Relaxed structures from a DFT study of cyclo[CH(O)CHCHCHCH] adsorbed on Cu(111)

They can include metastable forms and reference structures, such as a clean host or a free molecule. Learned potentials proposed many of the starting structures, and made any amorphous part.

A slab (C5Cu64H5O), relaxed in rev-vdW-DF2 with the first 32 atoms held:
75
Lattice="10.2041 0 0 -5.102 8.837 0 0 0 22.5" pbc="T T F"
Cu 1.276 0.736 6
Cu 3.826 0.736 6
Cu 6.378 0.736 6
Cu 8.929 0.736 6
Cu 0 2.946 6
Cu 2.551 2.946 6
Cu 5.102 2.946 6
Cu 7.653 2.946 6
Cu -1.276 5.155 6
Cu 1.275 5.155 6
Cu 3.826 5.155 6
Cu 6.378 5.155 6
Cu -2.551 7.364 6
Cu 0 7.364 6
Cu 2.551 7.364 6
Cu 5.102 7.364 6
Cu 0 0 8.083
Cu 2.551 0 8.083
Cu 5.102 0 8.083
Cu 7.653 0 8.083
Cu -1.276 2.209 8.083
Cu 1.275 2.209 8.083
Cu 3.826 2.209 8.083
Cu 6.378 2.209 8.083
Cu -2.551 4.418 8.083
Cu 0 4.418 8.083
Cu 2.551 4.418 8.083
Cu 5.102 4.418 8.083
Cu -3.827 6.628 8.083
Cu -1.276 6.628 8.083
Cu 1.276 6.628 8.083
Cu 3.826 6.628 8.083
Cu 5.076 1.489 10.13
Cu 7.638 1.481 10.147
Cu -1.306 3.692 10.13
Cu 3.793 3.701 10.131
Cu 6.342 3.71 10.12
Cu -2.579 5.913 10.124
Cu 5.068 5.914 10.128
Cu -1.298 8.11 10.135
Cu 1.249 8.108 10.141
Cu 3.799 8.122 10.147
Cu -0.012 1.484 10.196
Cu 2.508 1.497 10.186
Cu 1.227 3.688 10.192
Cu -0.003 5.887 10.183
Cu 2.507 5.885 10.176
Cu -3.85 8.148 10.173
Cu 3.836 0.735 12.176
Cu 6.339 0.741 12.202
Cu 8.866 0.733 12.229
Cu -0.185 2.973 12.224
Cu 2.578 2.961 12.181
Cu 5.088 2.962 12.176
Cu 7.545 2.975 12.16
Cu -1.344 5.193 12.185
Cu 3.847 5.207 12.182
Cu 6.344 5.186 12.195
Cu -2.564 7.364 12.186
Cu -0.026 7.372 12.216
Cu 2.512 7.376 12.198
Cu 5.074 7.383 12.179
Cu 1.214 5.161 12.343
Cu 1.296 0.743 12.369
O 2.031 3.972 13.825
C -0.163 2.887 14.388
C 0.692 0.718 14.528
C -0.511 1.53 14.486
C 1.808 1.556 14.456
C 1.343 3.009 14.594
H 8.691 1.144 14.687
H 2.827 1.256 14.706
H -0.84 3.693 14.676
H -4.405 8.489 14.756
H 1.495 3.269 15.672

A slab (C5Cu64H5O), relaxed in rev-vdW-DF2 with the first 32 atoms held:
75
Lattice="10.2041 0 0 -5.102 8.837 0 0 0 22.5" pbc="T T F"
Cu 1.276 0.736 6
Cu 3.826 0.736 6
Cu 6.378 0.736 6
Cu 8.929 0.736 6
Cu 0 2.946 6
Cu 2.551 2.946 6
Cu 5.102 2.946 6
Cu 7.653 2.946 6
Cu -1.276 5.155 6
Cu 1.275 5.155 6
Cu 3.826 5.155 6
Cu 6.378 5.155 6
Cu -2.551 7.364 6
Cu 0 7.364 6
Cu 2.551 7.364 6
Cu 5.102 7.364 6
Cu 0 0 8.083
Cu 2.551 0 8.083
Cu 5.102 0 8.083
Cu 7.653 0 8.083
Cu -1.276 2.209 8.083
Cu 1.275 2.209 8.083
Cu 3.826 2.209 8.083
Cu 6.378 2.209 8.083
Cu -2.551 4.418 8.083
Cu 0 4.418 8.083
Cu 2.551 4.418 8.083
Cu 5.102 4.418 8.083
Cu -3.827 6.628 8.083
Cu -1.276 6.628 8.083
Cu 1.276 6.628 8.083
Cu 3.826 6.628 8.083
Cu 2.515 1.487 10.141
Cu 5.073 1.49 10.134
Cu 1.251 3.697 10.138
Cu 3.804 3.714 10.119
Cu 6.354 3.702 10.131
Cu 2.52 5.915 10.129
Cu 5.072 5.918 10.132
Cu -3.856 8.116 10.139
Cu -1.305 8.113 10.145
Cu 1.242 8.11 10.135
Cu -0.045 1.492 10.194
Cu 7.634 1.493 10.183
Cu -1.282 3.689 10.193
Cu -2.566 5.885 10.175
Cu -0.056 5.891 10.182
Cu 3.79 8.15 10.175
Cu 1.275 0.729 12.197
Cu 3.798 0.743 12.204
Cu 6.3 0.728 12.181
Cu 0.123 2.977 12.245
Cu 2.593 2.976 12.156
Cu 5.045 2.962 12.175
Cu 7.549 2.955 12.169
Cu 1.272 5.2 12.188
Cu 3.782 5.191 12.2
Cu 6.275 5.208 12.184
Cu -2.584 7.377 12.199
Cu -0.046 7.374 12.213
Cu 2.495 7.376 12.19
Cu 5.057 7.389 12.185
Cu -1.283 5.166 12.332
Cu 8.849 0.759 12.372
O -2.189 4.022 13.796
C 0.019 3.047 14.424
C 9.469 0.84 14.522
C 8.316 1.624 14.476
C 0.43 1.714 14.48
H 1.454 1.37 14.644
C -1.49 3.099 14.607
H 7.314 1.275 14.725
H 0.656 3.891 14.687
H 4.417 8.611 14.748
H -1.683 3.369 15.675

A slab (C5Cu64H5O), relaxed in rev-vdW-DF2 with the first 32 atoms held:
75
Lattice="10.2041 0 0 -5.102 8.837 0 0 0 22.5" pbc="T T F"
Cu 1.276 0.736 6
Cu 3.826 0.736 6
Cu 6.378 0.736 6
Cu 8.929 0.736 6
Cu 0 2.946 6
Cu 2.551 2.946 6
Cu 5.102 2.946 6
Cu 7.653 2.946 6
Cu -1.276 5.155 6
Cu 1.275 5.155 6
Cu 3.826 5.155 6
Cu 6.378 5.155 6
Cu -2.551 7.364 6
Cu 0 7.364 6
Cu 2.551 7.364 6
Cu 5.102 7.364 6
Cu 0 0 8.083
Cu 2.551 0 8.083
Cu 5.102 0 8.083
Cu 7.653 0 8.083
Cu -1.276 2.209 8.083
Cu 1.275 2.209 8.083
Cu 3.826 2.209 8.083
Cu 6.378 2.209 8.083
Cu -2.551 4.418 8.083
Cu 0 4.418 8.083
Cu 2.551 4.418 8.083
Cu 5.102 4.418 8.083
Cu -3.827 6.628 8.083
Cu -1.276 6.628 8.083
Cu 1.276 6.628 8.083
Cu 3.826 6.628 8.083
Cu -0.025 1.484 10.133
Cu 5.075 1.485 10.135
Cu 7.627 1.486 10.141
Cu -1.299 3.697 10.132
Cu 6.351 3.703 10.138
Cu -2.587 5.928 10.121
Cu -0.031 5.911 10.133
Cu 5.059 5.909 10.144
Cu -3.857 8.134 10.131
Cu -1.3 8.126 10.141
Cu 2.522 1.528 10.187
Cu 1.259 3.705 10.179
Cu 3.797 3.694 10.154
Cu 2.507 5.91 10.222
Cu 1.265 8.095 10.184
Cu 3.774 8.105 10.174
Cu 1.249 0.771 12.21
Cu 3.798 0.763 12.2
Cu 6.358 0.76 12.187
Cu 8.909 0.773 12.191
Cu -0.063 2.938 12.187
Cu 5.132 2.929 12.173
Cu 7.627 2.955 12.21
Cu -1.389 5.164 12.152
Cu 1.078 5.161 12.226
Cu 3.888 5.178 12.186
Cu 6.37 5.181 12.182
Cu -2.592 7.402 12.194
Cu -0.063 7.401 12.205
Cu 5.109 7.411 12.182
Cu 2.514 2.977 12.334
Cu 2.563 7.386 12.374
O 3.327 4.177 13.814
C 1.11 5.18 14.394
C 0.715 6.521 14.461
C 3.034 6.578 14.475
C 1.891 7.377 14.512
C 2.617 5.109 14.601
H -0.303 6.876 14.643
H 0.458 4.349 14.668
H 4.038 6.913 14.735
H 1.855 8.445 14.732
H 2.783 4.841 15.674

A slab (C5Cu64H5O), relaxed in rev-vdW-DF2 with the first 32 atoms held:
75
Lattice="10.2041 0 0 -5.102 8.837 0 0 0 22.5" pbc="T T F"
Cu 1.276 0.736 6
Cu 3.826 0.736 6
Cu 6.378 0.736 6
Cu 8.929 0.736 6
Cu 0 2.946 6
Cu 2.551 2.946 6
Cu 5.102 2.946 6
Cu 7.653 2.946 6
Cu -1.276 5.155 6
Cu 1.275 5.155 6
Cu 3.826 5.155 6
Cu 6.378 5.155 6
Cu -2.551 7.364 6
Cu 0 7.364 6
Cu 2.551 7.364 6
Cu 5.102 7.364 6
Cu 0 0 8.083
Cu 2.551 0 8.083
Cu 5.102 0 8.083
Cu 7.653 0 8.083
Cu -1.276 2.209 8.083
Cu 1.275 2.209 8.083
Cu 3.826 2.209 8.083
Cu 6.378 2.209 8.083
Cu -2.551 4.418 8.083
Cu 0 4.418 8.083
Cu 2.551 4.418 8.083
Cu 5.102 4.418 8.083
Cu -3.827 6.628 8.083
Cu -1.276 6.628 8.083
Cu 1.276 6.628 8.083
Cu 3.826 6.628 8.083
Cu 2.521 1.489 10.139
Cu 5.072 1.485 10.145
Cu 7.619 1.483 10.135
Cu 3.79 3.697 10.141
Cu 6.348 3.699 10.134
Cu -2.576 5.912 10.13
Cu 2.525 5.907 10.138
Cu 5.079 5.923 10.119
Cu -3.857 8.128 10.132
Cu 3.795 8.124 10.128
Cu -0.037 1.523 10.175
Cu -1.295 3.703 10.183
Cu 1.23 3.702 10.194
Cu -0.008 5.898 10.193
Cu -1.292 8.095 10.175
Cu 1.219 8.101 10.182
Cu 6.33 0.748 12.212
Cu 8.871 0.749 12.19
Cu 1.229 0.763 12.186
Cu 3.792 0.75 12.198
Cu 2.549 2.939 12.196
Cu 7.574 2.938 12.181
Cu 5.072 2.953 12.204
Cu -1.382 5.164 12.167
Cu 1.397 5.187 12.248
Cu 3.866 5.185 12.157
Cu 6.318 5.172 12.174
Cu -2.655 7.418 12.184
Cu 2.547 7.411 12.188
Cu 5.056 7.401 12.2
Cu -0.009 7.377 12.329
Cu -0.08 2.971 12.372
O -0.927 6.24 13.793
C 1.28 5.272 14.427
C 0.534 3.063 14.523
C -0.621 3.842 14.476
C 1.697 3.941 14.483
H 2.722 3.601 14.646
C -0.228 5.319 14.606
H -1.622 3.49 14.723
H 1.914 6.12 14.688
H 0.588 1.998 14.75
H -0.426 5.589 15.673

A slab (C5Cu64H5O), relaxed in rev-vdW-DF2 with the first 32 atoms held:
75
Lattice="10.2041 0 0 -5.102 8.837 0 0 0 22.5" pbc="T T F"
Cu 1.276 0.736 6
Cu 3.826 0.736 6
Cu 6.378 0.736 6
Cu 8.929 0.736 6
Cu 0 2.946 6
Cu 2.551 2.946 6
Cu 5.102 2.946 6
Cu 7.653 2.946 6
Cu -1.276 5.155 6
Cu 1.275 5.155 6
Cu 3.826 5.155 6
Cu 6.378 5.155 6
Cu -2.551 7.364 6
Cu 0 7.364 6
Cu 2.551 7.364 6
Cu 5.102 7.364 6
Cu 0 0 8.083
Cu 2.551 0 8.083
Cu 5.102 0 8.083
Cu 7.653 0 8.083
Cu -1.276 2.209 8.083
Cu 1.275 2.209 8.083
Cu 3.826 2.209 8.083
Cu 6.378 2.209 8.083
Cu -2.551 4.418 8.083
Cu 0 4.418 8.083
Cu 2.551 4.418 8.083
Cu 5.102 4.418 8.083
Cu -3.827 6.628 8.083
Cu -1.276 6.628 8.083
Cu 1.276 6.628 8.083
Cu 3.826 6.628 8.083
Cu 7.633 1.488 10.135
Cu -1.309 3.698 10.124
Cu 1.249 3.705 10.125
Cu -2.589 5.91 10.126
Cu -0.042 5.911 10.12
Cu -1.309 8.124 10.134
Cu 1.249 8.115 10.131
Cu 3.807 8.121 10.141
Cu 0.002 1.478 10.184
Cu 2.521 1.512 10.191
Cu 5.059 1.499 10.187
Cu 3.812 3.689 10.193
Cu 6.326 3.681 10.172
Cu 2.538 5.899 10.15
Cu 5.067 5.905 10.152
Cu -3.845 8.145 10.178
Cu 3.824 0.71 12.191
Cu 6.384 0.731 12.177
Cu 8.91 0.756 12.217
Cu -0.069 2.987 12.184
Cu 7.649 2.958 12.185
Cu 2.43 3.094 12.207
Cu -1.321 5.173 12.195
Cu 1.192 5.235 12.159
Cu 3.794 5.206 12.246
Cu 6.349 5.174 12.177
Cu -2.587 7.326 12.178
Cu -0.023 7.372 12.179
Cu 2.527 7.396 12.2
Cu 5.072 7.394 12.2
Cu 1.242 0.788 12.353
Cu 5.113 2.927 12.363
O 2.688 0.754 13.838
C 2.534 3.214 14.357
C 4.667 2.162 14.45
C 4.841 3.548 14.516
C 3.542 4.193 14.462
C 3.175 1.846 14.585
H 5.431 1.431 14.714
H 1.502 3.406 14.658
H 5.77 4.074 14.741
H 3.378 5.249 14.691
H 3.017 1.607 15.667
